Relaxed surfaces of NdO3H3 (P63/m)

Miller indices refer to the conventional cell with roughly a = 6.4 Å, c = 3.7 Å. A slab's termination, or an adsorbate's site, needn't be the most stable one. Unless it was free, the lattice is the bulk crystal's, which may come from another functional.

A (10-10) slab (12 H, 4 Nd and 12 O atoms), relaxed in r2SCAN:
28
Lattice="3.7254 0 0 0 6.4436 0 0 0 25.7655" pbc="T T F"
H 2.794 1.855 7.265
O 2.794 2.678 7.758
H 2.794 5.23 8.059
H 0.931 0.228 8.788
O 2.794 4.996 8.991
Nd 0.931 3.232 9.227
O 0.931 0.827 9.538
O 2.794 2.546 10.768
Nd 2.794 0.049 11.007
O 0.931 4.806 11.129
H 2.794 3.249 11.425
H 0.931 4.602 12.07
H 0.931 1.895 12.191
O 0.931 0.969 12.449
O 2.794 5.475 13.316
H 2.794 4.548 13.575
H 2.794 1.841 13.696
H 0.931 3.195 14.341
O 2.794 1.637 14.636
Nd 0.931 6.394 14.758
O 0.931 3.897 14.998
O 2.794 5.617 16.228
Nd 2.794 3.212 16.538
O 0.931 1.448 16.774
H 2.794 6.216 16.978
H 0.931 1.213 17.707
O 0.931 3.766 18.007
H 0.931 4.589 18.5

A (10-11) slab (24 H, 8 Nd and 24 O atoms), relaxed in r2SCAN:
56
Lattice="6.4436 0 0 3.2218 6.7096 0 0 0 28.5811" pbc="T T F"
H 1.385 0.191 7.431
H 2.095 2.84 7.749
O 4.617 6.678 8.365
O 2.723 2.946 8.468
H 6.694 5.099 8.526
O 7.365 5.63 8.96
H 6.299 1.178 9.489
Nd 3.162 5.125 9.478
Nd 3.18 0.984 9.87
O 5.649 0.829 10.11
H 5.073 2.93 10.666
O 4.175 3.276 10.7
H 7.628 2.89 10.813
O 4.881 6.105 11.016
O 1.538 2.176 11.352
H 5.15 5.264 11.398
H 7.747 5.285 11.61
O 8.676 5.053 11.709
O 3.928 0.796 12.244
Nd 6.432 0.554 12.476
H 3.233 0.276 12.658
H 6.383 3.393 12.806
Nd 3.22 3.106 12.989
O 5.703 2.845 13.209
H 5.091 5.051 13.845
O 4.169 5.319 13.789
H 7.769 5.06 14.019
O 1.692 1.456 14.093
O 7.973 4.245 14.489
H 1.897 0.641 14.562
H 4.574 0.65 14.737
O 5.497 0.382 14.793
O 3.962 2.856 15.372
Nd 6.446 2.594 15.592
H 3.282 2.308 15.775
H 6.433 5.425 15.923
Nd 3.233 5.147 16.105
O 5.737 4.905 16.338
O 0.989 0.648 16.872
H 1.918 0.416 16.971
H 4.515 0.437 17.183
O 8.127 3.525 17.229
O 8.007 6.305 17.565
H 2.037 2.811 17.768
O 5.49 2.425 17.881
H 4.592 2.771 17.916
O 4.016 4.872 18.471
Nd 6.485 4.716 18.711
Nd 6.504 0.576 19.103
H 3.367 4.523 19.092
O 2.3 0.071 19.621
H 2.971 0.602 20.055
O 6.943 2.755 20.113
O 8.27 5.733 20.216
H 7.571 2.861 20.832
H 8.28 5.51 21.15

A (21-30) slab (30 H, 10 Nd and 30 O atoms), relaxed in r2SCAN:
70
Lattice="3.7254 0 0 0 17.0482 0 0 0 27.9219" pbc="T T F"
H 2.794 1.478 7.648
H 0.931 16.237 7.715
H 0.931 12.66 8.055
O 0.931 13.602 8.241
O 2.794 1.754 8.567
O 0.931 16.208 8.675
Nd 2.794 14.61 9.432
H 0.931 9.963 9.866
Nd 0.931 1.188 10.028
H 2.794 11.62 10.016
H 0.931 6.553 10.255
H 2.794 3.433 10.393
O 0.931 7.494 10.445
O 2.794 12.431 10.529
O 0.931 10.083 10.82
O 2.794 16.723 10.751
O 2.794 2.697 11.012
O 0.931 14.462 11.113
H 0.931 15.333 11.52
Nd 2.794 8.505 11.648
H 2.794 16.844 11.705
H 0.931 4.011 11.973
H 2.794 5.524 12.208
Nd 0.931 12.187 12.18
O 0.931 1.133 12.499
O 2.794 6.332 12.727
H 2.794 14.324 12.66
O 0.931 4.028 12.933
O 2.794 10.64 12.881
H 0.931 0.352 13.06
O 2.794 13.542 13.221
O 0.931 8.37 13.341
Nd 2.794 2.475 13.547
H 0.931 9.261 13.706
H 2.794 10.779 13.834
H 0.931 14.793 14.088
H 2.794 16.312 14.216
Nd 0.931 6.049 14.375
O 2.794 0.154 14.581
O 0.931 12.03 14.701
H 2.794 8.173 14.862
O 2.794 4.496 14.989
O 0.931 14.933 15.041
O 0.931 2.192 15.195
H 0.931 11.249 15.262
O 2.794 7.391 15.423
H 0.931 3.001 15.714
Nd 2.794 13.385 15.742
H 2.794 4.513 15.949
H 0.931 8.729 16.217
Nd 0.931 0.02 16.274
H 2.794 10.239 16.402
O 2.794 11.111 16.809
O 0.931 5.827 16.91
O 2.794 15.489 17.102
O 0.931 8.85 17.171
O 0.931 13.141 17.393
O 2.794 1.03 17.477
H 0.931 5.091 17.529
H 2.794 1.971 17.667
Nd 2.794 7.336 17.894
H 0.931 13.953 17.906
H 2.794 15.609 18.056
Nd 0.931 10.962 18.49
O 2.794 9.365 19.247
O 0.931 6.77 19.355
O 2.794 11.971 19.681
H 2.794 12.912 19.867
H 2.794 9.335 20.207
H 0.931 7.046 20.274

A (12-30) slab (30 H, 10 Nd and 30 O atoms), relaxed in r2SCAN:
70
Lattice="3.7254 0 0 0 17.0482 0 0 0 27.9982" pbc="T T F"
H 2.794 12.695 7.157
O 2.794 13.307 7.896
H 0.931 10.627 8.046
O 0.931 10.952 8.95
H 2.794 15.612 9.036
H 2.794 1.746 9.234
O 0.931 8.37 9.489
Nd 0.931 13.335 9.461
H 0.931 7.424 9.65
O 2.794 15.078 9.835
O 2.794 2.345 9.984
Nd 2.794 9.743 10.235
H 0.931 16.723 10.182
O 2.794 12.194 10.692
H 2.794 4.584 11.027
O 0.931 0.004 11.084
H 2.794 12.657 11.536
Nd 0.931 2.383 11.557
O 0.931 14.199 11.799
O 2.794 4.145 11.883
H 2.794 7.18 11.873
O 0.931 10.232 11.857
H 0.931 11.193 11.889
O 2.794 8.125 12.046
Nd 2.794 15.847 12.229
H 0.931 5.698 12.266
H 0.931 13.712 12.629
O 2.794 1.243 12.792
O 0.931 6.086 13.145
H 2.794 10.648 13.329
H 2.794 1.702 13.637
Nd 0.931 8.495 13.684
H 0.931 0.183 13.932
O 0.931 3.261 13.856
O 0.931 16.27 13.889
O 2.794 10.134 14.142
H 2.794 13.212 14.066
O 2.794 14.173 14.109
Nd 2.794 4.9 14.314
H 0.931 11.693 14.361
H 0.931 2.747 14.669
O 2.794 7.309 14.853
O 0.931 12.152 15.206
H 2.794 16.731 15.369
H 2.794 7.697 15.732
Nd 0.931 14.597 15.769
O 0.931 5.27 15.952
H 2.794 2.202 16.109
O 2.794 3.163 16.141
H 0.931 6.215 16.125
O 0.931 9.25 16.116
O 2.794 16.244 16.199
Nd 2.794 11.012 16.441
H 0.931 0.738 16.462
O 2.794 13.391 16.914
H 0.931 8.811 16.971
O 0.931 1.201 17.306
Nd 0.931 3.652 17.763
H 2.794 13.72 17.816
O 0.931 11.05 18.014
O 0.931 15.366 18.163
H 2.794 5.971 18.348
Nd 2.794 0.06 18.537
O 2.794 5.025 18.509
H 0.931 11.649 18.764
O 2.794 2.443 19.048
H 0.931 14.831 18.962
H 2.794 2.769 19.952
O 0.931 0.088 20.102
H 0.931 0.7 20.841

A (10-10) slab (18 H, 6 Nd and 18 O atoms), relaxed in r2SCAN with the first 20 atoms held:
42
Lattice="3.7254 0 0 0 6.4436 0 0 0 31.3458" pbc="T T F"
H 0.931 1.876 12.139
H 0.931 4.539 12.089
O 0.931 0.957 12.425
O 2.794 5.486 13.34
H 2.794 4.568 13.626
H 2.794 1.905 13.677
H 0.931 3.251 14.42
O 2.794 1.693 14.615
Nd 0.931 0 14.743
O 0.931 3.958 15.073
O 2.794 5.708 16.273
Nd 2.794 3.222 16.603
O 0.931 1.529 16.731
H 2.794 6.415 16.926
H 0.931 1.317 17.669
H 0.931 5.098 17.72
O 0.931 4.179 18.005
O 2.794 2.265 18.921
H 2.794 1.346 19.206
H 2.794 5.127 19.257
H 2.794 1.826 7.261
O 2.794 2.648 7.757
H 2.794 5.203 8.072
H 0.931 0.193 8.785
O 2.794 4.958 9.002
Nd 0.931 3.195 9.229
O 0.931 0.788 9.538
O 2.794 2.51 10.761
Nd 2.794 0.012 11.015
O 0.931 4.759 11.151
H 2.794 3.213 11.418
H 0.931 0.009 19.928
O 2.794 4.907 20.194
Nd 0.931 3.21 20.331
O 0.931 0.712 20.585
O 2.794 2.434 21.808
Nd 2.794 0.027 22.117
O 0.931 4.707 22.344
H 2.794 3.029 22.561
H 0.931 4.462 23.273
O 0.931 0.574 23.589
H 0.931 1.396 24.085
